Relaxed structures: P6/mmm FeSn(10-10) on I-42d MgGeP2(101)

3 cells of FeSn(10-10) on 2 of MgGeP2(101), with [1-213] along [1-1-1]; the film is strained by +1.1% and −3.7% in the plane and +1.4% along its normal. The learned potential PET-MAD placed the film on the substrate, for up to three pairs of terminations. DFT then relaxed up to 6 Å on each side of the interface, with the rest of the substrate held and the rest of the film rigid, and the same atoms of each slab alone.

The interface (27 Fe, 16 Ge, 16 Mg, 32 P and 27 Sn atoms), relaxed in r2SCAN+rVV10:
118
Lattice="2.8729 6.0232 0 -8.6186 6.0232 0 0 0 46.08" pbc="T T F"
P -2.072 8.141 6.676
Mg -5.135 4.642 7.401
P -3.876 7.108 7.633
P 1.482 6.623 7.709
Mg 0.595 4.222 7.842
Ge -5.673 8.78 7.994
Ge -0.258 8.097 8.322
P -1.815 4.095 8.76
P -4.325 10.55 8.865
Ge 0.092 0.318 9.512
Ge -2.867 6.066 9.587
P -7.049 8.139 9.935
P -1.484 7.764 10.218
Mg -2.919 9.781 10.828
Mg -0.052 3.875 10.85
P 1.68 5.722 11.412
P -4.183 5.6 11.453
Mg -5.746 7.522 12.107
Mg 0 7.522 12.107
P -1.436 3.429 12.891
P -4.309 9.453 12.891
Ge -2.873 5.195 13.37
Ge -5.746 11.218 13.37
P -7.356 7.043 14.001
P -1.61 7.043 14.001
Ge 0 2.869 14.632
Ge -2.873 8.892 14.632
P -4.309 4.634 15.111
P 1.436 4.634 15.111
Mg -5.746 6.565 15.895
Mg 0 6.565 15.895
P -1.263 2.391 16.526
P -4.136 8.414 16.526
Mg -2.873 4.239 17.157
Mg -5.746 10.262 17.157
P -7.182 6.17 17.941
P -1.436 6.17 17.941
Ge 0 1.912 18.42
Ge -2.873 7.936 18.42
P -4.483 3.761 19.051
P 1.263 3.761 19.051
Ge -5.746 5.609 19.682
Ge 0 5.609 19.682
P -1.436 1.352 20.161
P -4.309 7.375 20.161
Mg -2.788 3.356 20.9
Mg -5.754 9.294 20.907
P -7.075 5.124 21.565
P -1.046 5.052 21.647
Mg -2.745 6.865 22
Mg 0.037 1.022 22.137
P -1.489 8.876 22.792
P -6.964 8.873 23.095
Ge -5.92 4.471 23.515
Ge 0.151 4.612 23.66
P -4.362 6.255 23.806
P 1.31 6.618 24.29
Ge -4.894 8.473 24.35
Ge -3.242 2.281 24.718
Mg -2.341 4.989 24.709
Mg -7.741 7.381 24.998
P -6.795 5.392 26.167
P -1.614 6.94 26.206
P -0.101 3.22 26.322
Sn 1.377 6.134 27.006
Sn -5.245 8.168 27.021
Sn -3.343 4.006 27.265
Fe -5.486 5.621 27.996
Fe -3.086 6.621 27.985
Fe -5.009 10.681 28.007
Fe -1.196 2.586 28.142
Fe 1.218 3.666 28.054
Fe -0.7 7.548 28.152
Sn -7.628 7.16 28.804
Sn -2.906 9.113 28.839
Sn -0.969 5.087 28.933
Fe -6.688 5.143 30.334
Sn -4.287 6.112 30.31
Sn -6.198 10.162 30.337
Sn -2.373 2.092 30.396
Fe 0.036 3.108 30.387
Fe -1.909 7.125 30.406
Sn -0.938 5.12 31.922
Sn -7.632 7.131 31.876
Sn -2.86 9.146 31.874
Fe -1.177 2.614 32.678
Fe 1.217 3.618 32.678
Fe -5.486 5.626 32.678
Fe -3.092 6.63 32.678
Fe -0.698 7.634 32.678
Fe -5.007 10.645 32.678
Sn -3.331 4.12 33.452
Sn 1.457 6.128 33.452
Sn -5.247 8.136 33.452
Fe -2.374 2.112 35.001
Sn 0.02 3.116 35.001
Sn -6.683 5.124 35.001
Fe -4.289 6.128 35.001
Sn -1.895 7.132 35.001
Fe -6.204 10.143 35.001
Sn -3.331 4.12 36.55
Sn 1.457 6.128 36.55
Sn -5.247 8.136 36.55
Fe -1.177 2.614 37.325
Fe 1.217 3.618 37.325
Fe -5.486 5.626 37.325
Fe -3.092 6.63 37.325
Fe -0.698 7.634 37.325
Fe -5.007 10.645 37.325
Sn -0.937 5.124 38.099
Sn -7.641 7.132 38.099
Sn -2.853 9.14 38.099
Sn -2.374 2.112 39.648
Fe 0.02 3.116 39.648
Fe -6.683 5.124 39.648
Sn -4.289 6.128 39.648
Fe -1.895 7.132 39.648
Sn -6.204 10.143 39.648

The strained slab of P6/mmm FeSn(10-10) alone (27 Fe and 27 Sn atoms), relaxed in r2SCAN+rVV10:
54
Lattice="2.8729 6.0232 0 -8.6186 6.0232 0 0 0 25.6" pbc="T T F"
Sn -3.358 4.145 6.554
Sn 1.43 6.152 6.554
Sn -5.274 8.16 6.554
Fe -1.205 2.62 7.471
Fe 1.192 3.662 7.471
Fe -5.511 5.67 7.471
Fe -3.121 6.635 7.471
Fe -0.723 7.677 7.471
Fe -5.036 10.65 7.471
Sn -0.964 5.148 8.062
Sn -7.668 7.156 8.062
Sn -2.88 9.164 8.062
Sn -2.401 2.137 9.742
Fe -0.007 3.141 9.693
Fe -6.71 5.148 9.693
Sn -4.316 6.152 9.742
Fe -1.922 7.156 9.693
Sn -6.231 10.168 9.742
Sn -0.964 5.148 11.181
Sn -7.668 7.156 11.181
Sn -2.88 9.164 11.181
Fe -1.204 2.639 12.026
Fe 1.19 3.643 12.026
Fe -5.513 5.65 12.026
Fe -3.119 6.654 12.026
Fe -0.725 7.658 12.026
Fe -5.034 10.67 12.026
Sn -3.358 4.145 12.8
Sn 1.43 6.152 12.8
Sn -5.274 8.16 12.8
Fe -2.401 2.137 14.349
Sn -0.007 3.141 14.349
Sn -6.71 5.148 14.349
Fe -4.316 6.152 14.349
Sn -1.922 7.156 14.349
Fe -6.231 10.168 14.349
Sn -3.358 4.145 15.898
Sn 1.43 6.152 15.898
Sn -5.274 8.16 15.898
Fe -1.204 2.639 16.672
Fe 1.19 3.643 16.672
Fe -5.513 5.65 16.672
Fe -3.119 6.654 16.672
Fe -0.725 7.658 16.672
Fe -5.034 10.67 16.672
Sn -0.964 5.148 17.447
Sn -7.668 7.156 17.447
Sn -2.88 9.164 17.447
Sn -2.401 2.137 18.996
Fe -0.007 3.141 18.996
Fe -6.71 5.148 18.996
Sn -4.316 6.152 18.996
Fe -1.922 7.156 18.996
Sn -6.231 10.168 18.996

The interface (27 Fe, 16 Ge, 16 Mg, 32 P and 27 Sn atoms), relaxed in r2SCAN+rVV10:
118
Lattice="2.8729 6.0232 0 -8.6186 6.0232 0 0 0 48" pbc="T T F"
P -2.072 8.141 7.413
Mg -5.135 4.642 8.137
P 1.482 6.623 8.445
P -3.876 7.108 8.369
Mg 0.595 4.222 8.578
Ge -5.673 8.78 8.73
Ge -0.258 8.097 9.059
P -1.815 4.095 9.496
P -4.325 10.55 9.601
Ge 0.092 0.318 10.249
Ge -2.867 6.066 10.323
P -7.049 8.139 10.671
P -1.484 7.764 10.954
Mg -0.052 3.875 11.587
Mg -2.919 9.781 11.565
P 1.68 5.722 12.149
P -4.183 5.6 12.19
Mg -5.746 7.522 12.844
Mg 0 7.522 12.844
P -1.436 3.429 13.627
P -4.309 9.453 13.627
Ge -2.873 5.195 14.106
Ge -5.746 11.218 14.106
P -7.356 7.043 14.737
P -1.61 7.043 14.737
Ge 0 2.869 15.369
Ge -2.873 8.892 15.369
P -4.309 4.634 15.848
P 1.436 4.634 15.848
Mg -5.746 6.565 16.631
Mg 0 6.565 16.631
P -1.263 2.391 17.262
P -4.136 8.414 17.262
Mg -2.873 4.239 17.894
Mg -5.746 10.262 17.894
P -7.182 6.17 18.677
P -1.436 6.17 18.677
Ge 0 1.912 19.156
Ge -2.873 7.936 19.156
P -4.483 3.761 19.788
P 1.263 3.761 19.788
Ge -5.746 5.609 20.419
Ge 0 5.609 20.419
P -1.436 1.352 20.898
P -4.309 7.375 20.898
Mg -2.91 3.257 21.691
Mg -5.707 9.331 21.714
P -6.954 5.134 22.344
P -1.304 5.126 22.292
Mg 0.218 1.131 22.823
Mg -2.922 6.994 22.964
P -1.428 8.882 23.773
P -6.945 9.076 23.999
Ge 0.049 4.736 24.132
Ge -5.78 4.602 24.366
P 1.421 6.541 24.63
P -4.684 6.603 24.784
Ge -2.674 2.376 25.358
Mg -5.542 10.8 25.547
Ge -6.671 7.425 25.815
P -1.311 4.24 25.964
Mg -2.822 6.313 26.425
P -3.645 10.444 27.231
P -0.737 7.554 27.337
Sn 1.563 5.878 28.082
Fe -7.329 6.484 28.091
Sn -4.963 7.717 28.135
Fe -0.829 4.825 28.179
Sn -3.323 4.071 28.359
Fe -2.607 8.718 28.372
Sn 0.245 2.719 29.355
Sn -6.497 4.715 29.896
Sn -1.679 6.773 29.929
Fe -0.013 0.247 30.464
Fe -1.874 4.247 30.534
Fe 0.488 5.266 30.531
Fe -6.25 7.258 30.469
Fe -3.865 8.245 30.595
Fe -4.302 3.264 30.674
Sn -2.065 1.779 31.288
Sn -6.1 9.744 31.263
Sn -4.094 5.763 31.381
Sn -0.712 4.738 32.835
Fe 1.666 5.762 32.84
Sn -7.453 6.789 32.803
Fe -3.118 3.749 32.882
Fe -5.067 7.782 32.858
Sn -2.654 8.753 32.881
Sn -2.171 1.749 34.375
Sn -4.086 5.765 34.375
Sn -6.002 9.78 34.375
Fe -0.016 0.244 35.149
Fe -4.326 3.255 35.149
Fe -1.932 4.259 35.149
Fe 0.462 5.263 35.149
Fe -6.241 7.271 35.149
Fe -3.847 8.275 35.149
Sn 0.223 2.753 35.924
Sn -6.48 4.761 35.924
Sn -1.692 6.769 35.924
Sn -3.129 3.757 37.473
Fe -0.735 4.761 37.473
Sn 1.659 5.765 37.473
Fe -7.438 6.769 37.473
Sn -5.044 7.773 37.473
Fe -2.65 8.776 37.473
Sn 0.223 2.753 39.022
Sn -6.48 4.761 39.022
Sn -1.692 6.769 39.022
Fe -0.016 0.244 39.796
Fe -4.326 3.255 39.796
Fe -1.932 4.259 39.796
Fe 0.462 5.263 39.796
Fe -6.241 7.271 39.796
Fe -3.847 8.275 39.796
Sn -2.171 1.749 40.571
Sn -4.086 5.765 40.571
Sn -6.002 9.78 40.571

The strained slab of P6/mmm FeSn(10-10) alone (27 Fe and 27 Sn atoms), relaxed in r2SCAN+rVV10:
54
Lattice="2.8729 6.0232 0 -8.6186 6.0232 0 0 0 25.6" pbc="T T F"
Sn -3.092 3.778 6.537
Sn 1.696 5.785 6.537
Sn -5.007 7.793 6.537
Fe -0.698 4.782 6.847
Fe -7.401 6.79 6.847
Fe -2.613 8.798 6.847
Sn 0.259 2.774 8.029
Sn -6.444 4.782 8.028
Sn -1.656 6.79 8.028
Fe 0.011 0.27 8.971
Fe -4.28 3.271 8.971
Fe -1.904 4.286 8.971
Fe 0.508 5.279 8.971
Fe -6.195 7.287 8.971
Fe -3.819 8.301 8.971
Sn -2.135 1.771 9.718
Sn -4.05 5.787 9.718
Sn -5.965 9.802 9.718
Fe -3.092 3.781 11.288
Sn -0.698 4.784 11.258
Fe 1.696 5.788 11.288
Sn -7.401 6.792 11.258
Fe -5.007 7.796 11.288
Sn -2.613 8.8 11.258
Sn -2.134 1.774 12.8
Sn -4.049 5.79 12.8
Sn -5.965 9.805 12.8
Fe 0.021 0.269 13.575
Fe -4.289 3.28 13.575
Fe -1.895 4.284 13.575
Fe 0.499 5.288 13.575
Fe -6.204 7.296 13.575
Fe -3.81 8.3 13.575
Sn 0.26 2.778 14.349
Sn -6.443 4.786 14.349
Sn -1.655 6.794 14.349
Sn -3.092 3.782 15.898
Fe -0.698 4.786 15.898
Sn 1.696 5.79 15.898
Fe -7.401 6.794 15.898
Sn -5.007 7.798 15.898
Fe -2.613 8.801 15.898
Sn 0.26 2.778 17.447
Sn -6.443 4.786 17.447
Sn -1.655 6.794 17.447
Fe 0.021 0.269 18.222
Fe -4.289 3.28 18.222
Fe -1.895 4.284 18.222
Fe 0.499 5.288 18.222
Fe -6.204 7.296 18.222
Fe -3.81 8.3 18.222
Sn -2.134 1.774 18.996
Sn -4.049 5.79 18.996
Sn -5.965 9.805 18.996
